Relaxed structures: Pnma YAlO3(100) on I-42d SiO2(110)

2 cells of YAlO3(100) on 3 of SiO2(110), with [001] along [1-11]; the film is strained by +3.6% and −4.0% in the plane and +0.4% along its normal. The learned potential PET-MAD placed the film on the substrate, for up to three pairs of terminations. DFT then relaxed up to 6 Å on each side of the interface, with the rest of the substrate held and the rest of the film rigid, and the same atoms of each slab alone.

The interface (28 Al, 150 O, 33 Si and 28 Y atoms), relaxed in r2SCAN+rVV10:
239
Lattice="5.025 0 0 -0.8243 15.0523 0 0 0 50.4" pbc="T T F"
O 0.726 2.079 6.628
O 0.452 7.096 6.628
O 0.177 12.114 6.628
Si 1.906 2.477 7.484
Si 1.631 7.495 7.484
Si 1.356 12.512 7.484
O 2.495 3.944 7.763
O 2.22 8.961 7.763
O 1.946 13.979 7.763
O 2.734 1.488 8.45
O 2.459 6.505 8.45
O 2.184 11.522 8.45
Si 2.254 4.988 8.973
Si 1.98 10.005 8.973
Si 1.705 15.023 8.973
O 0.75 4.742 9.505
O 0.476 9.76 9.505
O 0.201 14.777 9.505
O 3.265 4.736 10.201
O 2.99 9.754 10.201
O 2.715 14.771 10.201
Si 0.012 0 10.727
Si -0.263 5.017 10.727
Si -0.538 10.035 10.727
O 0.188 1.528 11.215
O -0.087 6.546 11.215
O -0.362 11.563 11.215
O 0.05 4.034 11.966
O -0.225 9.051 11.966
O -0.499 14.069 11.966
Si -0.137 2.509 12.457
Si -0.412 7.526 12.457
Si -0.687 12.544 12.457
O 3.375 2.238 12.948
O 3.1 7.255 12.948
O 2.825 12.273 12.948
O 0.863 2.238 13.693
O 0.588 7.255 13.693
O 0.313 12.273 13.693
Si 2.375 2.509 14.184
Si 2.1 7.526 14.184
Si 1.826 12.544 14.184
O 2.563 4.034 14.675
O 2.288 9.051 14.675
O 2.013 14.069 14.675
O 2.7 1.525 15.42
O 2.425 6.543 15.42
O 2.151 11.56 15.42
Si 2.513 0 15.911
Si 2.238 5.017 15.911
Si 1.963 10.035 15.911
O 0.725 4.747 16.402
O 0.45 9.764 16.402
O 0.176 14.782 16.402
O 3.238 4.747 17.148
O 2.963 9.764 17.148
O 2.688 14.782 17.148
Si 0 0 17.639
Si -0.275 5.017 17.639
Si -0.549 10.035 17.639
O 0.188 1.525 18.13
O -0.087 6.543 18.13
O -0.362 11.56 18.13
O 0.05 4.034 18.875
O -0.225 9.051 18.875
O -0.499 14.069 18.875
Si -0.137 2.509 19.366
Si -0.412 7.526 19.366
Si -0.687 12.544 19.366
O 2.836 12.13 19.8
O 3.392 2.205 19.874
O 3.106 7.428 19.965
O 0.902 2.377 20.608
O 0.59 7.048 20.552
O 0.316 12.322 20.589
Si 1.85 12.539 21.006
Si 2.425 2.517 21.134
Si 2.024 7.453 21.168
O 2.285 14.042 21.387
O 2.844 3.98 21.71
O 1.706 8.928 21.785
O 2.644 1.457 22.32
O 2.009 11.554 22.273
O 2.55 6.49 22.364
Si 1.806 14.928 22.663
Si 3.005 5.028 22.93
Si 1.977 10.076 22.865
O 0.299 14.448 22.956
O 3.465 9.75 23.413
O 4.503 5.053 23.569
O -0.65 12.278 23.837
O 2.968 14.8 23.824
O 1.981 4.6 24.114
O 0.911 10.093 24.146
Si 4.407 10.751 24.287
Si -0.649 13.902 24.263
Si 0.612 5.246 24.721
O 0.927 6.764 25.237
O 0.556 14.378 25.323
O 3.747 2.669 25.831
O 3.747 10.485 25.764
O 3.408 13.6 25.821
O 3.557 6.267 25.959
Y 3.053 0.594 26.102
O 0.582 4.433 26.211
Y 2.508 8.144 26.224
Al 0.16 2.606 26.916
Y 2.867 4.403 26.904
Al 0.007 6.676 26.887
O 0.386 12.069 26.881
Al -0.155 13.91 26.93
O 0.045 0.778 27.027
O -0.386 8.467 26.994
Al -0.035 10.308 27.113
Y 2.521 12.11 27.163
O 1.794 2.415 27.81
O 1.594 9.87 27.795
O 1.594 6.892 27.865
O 1.365 14.346 27.892
O 4.32 3.182 28.393
O 4.237 6.189 28.469
O 3.985 10.602 28.526
O 3.866 13.67 28.486
Y 0.621 0.79 29.185
O 2.313 4.618 29.265
Y 0.168 8.304 29.257
Al 2.857 2.749 29.448
Al 2.673 6.468 29.441
O 2 12.108 29.405
Al 2.501 10.226 29.517
Al 2.322 14.036 29.497
O 3.429 0.883 29.636
O 2.992 8.363 29.645
Y 0.169 4.643 29.846
Y -0.178 12.174 29.855
O 1.405 2.401 30.575
O 1.189 6.797 30.596
O 1.014 9.91 30.589
O 0.8 14.332 30.596
O 3.882 3.077 31.073
O 3.722 6.132 31.073
O 3.49 10.562 31.114
O 3.332 13.68 31.088
Y 2.92 0.87 31.879
Y 2.508 8.396 31.879
O 0.709 4.614 32.063
O 0.296 12.14 32.063
Al 0.393 2.726 32.176
Al 0.188 6.489 32.176
Al -0.019 10.252 32.176
Al -0.224 14.015 32.176
O 0.079 0.838 32.289
O -0.333 8.364 32.289
Y 2.893 4.582 32.473
Y 2.481 12.108 32.473
O 1.897 2.395 33.269
O 1.656 6.838 33.279
O 1.485 9.921 33.269
O 1.244 14.364 33.279
O 4.374 3.074 33.737
O 4.203 6.158 33.745
O 3.962 10.6 33.737
O 3.791 13.684 33.745
Y 0.586 0.819 34.542
Y 0.174 8.345 34.542
O 2.385 4.601 34.726
O 1.973 12.127 34.726
Al 2.906 2.726 34.84
Al 2.7 6.489 34.839
Al 2.494 10.252 34.84
Al 2.288 14.015 34.839
O 3.427 0.852 34.953
O 3.015 8.378 34.953
Y 0.202 4.633 35.136
Y -0.211 12.159 35.136
O 1.436 2.378 35.94
O 1.197 6.82 35.936
O 1.024 9.905 35.94
O 0.785 14.347 35.936
O 3.915 3.057 36.409
O 3.744 6.141 36.401
O 3.503 10.583 36.409
O 3.332 13.667 36.401
Y 2.92 0.87 37.206
Y 2.508 8.396 37.206
O 0.709 4.614 37.39
O 0.296 12.14 37.39
Al 0.393 2.726 37.503
Al 0.188 6.489 37.503
Al -0.019 10.252 37.503
Al -0.224 14.015 37.503
O 0.079 0.838 37.616
O -0.333 8.364 37.616
Y 2.893 4.582 37.8
Y 2.481 12.108 37.8
O 1.897 2.395 38.597
O 1.656 6.838 38.606
O 1.485 9.921 38.597
O 1.244 14.364 38.606
O 4.366 3.075 39.066
O 4.195 6.157 39.077
O 3.954 10.602 39.066
O 3.783 13.683 39.077
Y 0.578 0.812 39.846
Y 0.166 8.338 39.846
O 2.389 4.605 40.093
O 1.976 12.132 40.093
Al 2.915 2.704 40.19
Al 2.698 6.506 40.188
Al 2.503 10.23 40.19
Al 2.286 14.032 40.188
O 3.426 0.849 40.314
O 3.014 8.375 40.314
Y 0.153 4.629 40.5
Y -0.259 12.155 40.5
O 1.404 2.388 41.183
O 1.169 6.79 41.189
O 0.992 9.914 41.183
O 0.757 14.316 41.189
O 3.911 3.035 41.799
O 3.741 6.163 41.806
O 3.499 10.561 41.799
O 3.329 13.69 41.806
Y 2.918 0.9 42.678
Al 0.499 2.64 42.723
Al 0.27 6.594 42.743
Y 2.506 8.426 42.678
Al 0.087 10.166 42.723
Al -0.142 14.12 42.743
O 0.489 4.602 42.834
O 0.077 12.128 42.834
O 0.085 0.842 42.991
O -0.328 8.368 42.991
Y 2.676 4.662 43.182
Y 2.264 12.189 43.182
O 1.991 2.654 43.76
O 1.752 6.647 43.779
O 1.579 10.181 43.76
O 1.34 14.173 43.779

The strained slab of Pnma YAlO3(100) alone (28 Al, 84 O and 28 Y atoms), relaxed in r2SCAN+rVV10:
140
Lattice="5.025 0 0 -0.8243 15.0523 0 0 0 32" pbc="T T F"
O 3.809 2.803 7.093
O 3.626 6.344 7.076
O 3.397 10.33 7.093
O 3.214 13.87 7.076
Y 3.124 0.799 7.667
Y 2.712 8.325 7.667
O 0.679 4.623 7.847
O 0.267 12.149 7.847
O 0.291 0.855 8.002
O -0.121 8.381 8.002
Al 0.269 2.826 8.122
Al 0.083 6.394 8.103
Al -0.143 10.352 8.122
Al -0.329 13.92 8.103
Y 2.873 4.56 8.159
Y 2.461 12.086 8.159
O 1.882 2.436 9.036
O 1.641 6.82 9.033
O 1.47 9.962 9.036
O 1.229 14.346 9.033
O 4.391 3.07 9.66
O 4.217 6.201 9.658
O 3.979 10.596 9.66
O 3.805 13.727 9.658
Y 0.617 0.833 10.336
Y 0.205 8.359 10.336
O 2.375 4.614 10.523
O 1.963 12.14 10.523
O 3.403 0.857 10.727
Al 2.879 2.761 10.653
Al 2.686 6.481 10.656
O 2.991 8.383 10.727
Al 2.467 10.287 10.653
Al 2.274 14.007 10.656
Y 0.197 4.649 11.001
Y -0.215 12.175 11.001
O 1.185 6.828 11.749
O 0.773 14.354 11.749
O 1.422 2.393 11.759
O 1.01 9.92 11.759
O 3.72 6.158 12.249
O 3.307 13.684 12.249
O 3.889 3.059 12.256
O 3.477 10.585 12.256
Y 2.91 0.881 13.035
Y 2.498 8.408 13.035
O 0.698 4.626 13.219
O 0.286 12.152 13.219
Al 0.383 2.738 13.332
Al 0.178 6.5 13.333
Al -0.029 10.264 13.332
Al -0.235 14.027 13.333
O 0.068 0.849 13.445
O -0.344 8.375 13.445
Y 2.883 4.594 13.629
Y 2.47 12.12 13.629
O 1.887 2.406 14.426
O 1.646 6.849 14.435
O 1.475 9.933 14.426
O 1.234 14.375 14.435
O 4.364 3.085 14.894
O 4.193 6.17 14.902
O 3.952 10.611 14.894
O 3.781 13.696 14.902
Y 0.576 0.831 15.699
Y 0.164 8.357 15.699
O 2.375 4.612 15.883
O 1.963 12.138 15.883
Al 2.896 2.738 15.996
Al 2.689 6.5 15.996
Al 2.484 10.264 15.996
Al 2.277 14.027 15.996
O 3.417 0.863 16.11
O 3.005 8.389 16.11
Y 0.191 4.644 16.293
Y -0.221 12.17 16.293
O 1.426 2.39 17.097
O 1.187 6.832 17.092
O 1.014 9.916 17.097
O 0.775 14.358 17.092
O 3.905 3.069 17.565
O 3.733 6.152 17.557
O 3.493 10.595 17.565
O 3.321 13.678 17.557
Y 2.91 0.881 18.362
Y 2.498 8.408 18.362
O 0.698 4.626 18.547
O 0.286 12.152 18.547
Al 0.383 2.738 18.66
Al 0.178 6.5 18.66
Al -0.029 10.264 18.66
Al -0.235 14.027 18.66
O 0.068 0.849 18.773
O -0.344 8.375 18.773
Y 2.883 4.594 18.957
Y 2.47 12.12 18.957
O 1.887 2.406 19.753
O 1.646 6.849 19.762
O 1.475 9.933 19.753
O 1.234 14.375 19.762
O 4.356 3.087 20.222
O 4.184 6.168 20.234
O 3.943 10.613 20.222
O 3.772 13.695 20.234
Y 0.568 0.824 21.003
Y 0.156 8.35 21.003
O 2.378 4.617 21.249
O 1.966 12.143 21.249
Al 2.905 2.716 21.346
Al 2.687 6.517 21.345
Al 2.493 10.242 21.346
Al 2.275 14.043 21.345
O 3.415 0.861 21.471
O 3.003 8.387 21.471
Y 0.143 4.64 21.657
Y -0.269 12.166 21.657
O 1.394 2.399 22.34
O 1.159 6.801 22.346
O 0.982 9.925 22.34
O 0.746 14.327 22.346
O 3.9 3.046 22.955
O 3.73 6.175 22.962
O 3.488 10.573 22.955
O 3.318 13.701 22.962
Y 2.908 0.912 23.835
Y 2.496 8.438 23.835
Al 0.489 2.651 23.879
Al 0.26 6.606 23.9
Al 0.077 10.177 23.879
Al -0.153 14.132 23.9
O 0.478 4.614 23.991
O 0.066 12.14 23.991
O 0.074 0.853 24.148
O -0.338 8.379 24.148
Y 2.665 4.674 24.339
Y 2.253 12.2 24.339
O 1.98 2.666 24.917
O 1.742 6.658 24.935
O 1.568 10.192 24.917
O 1.33 14.184 24.935
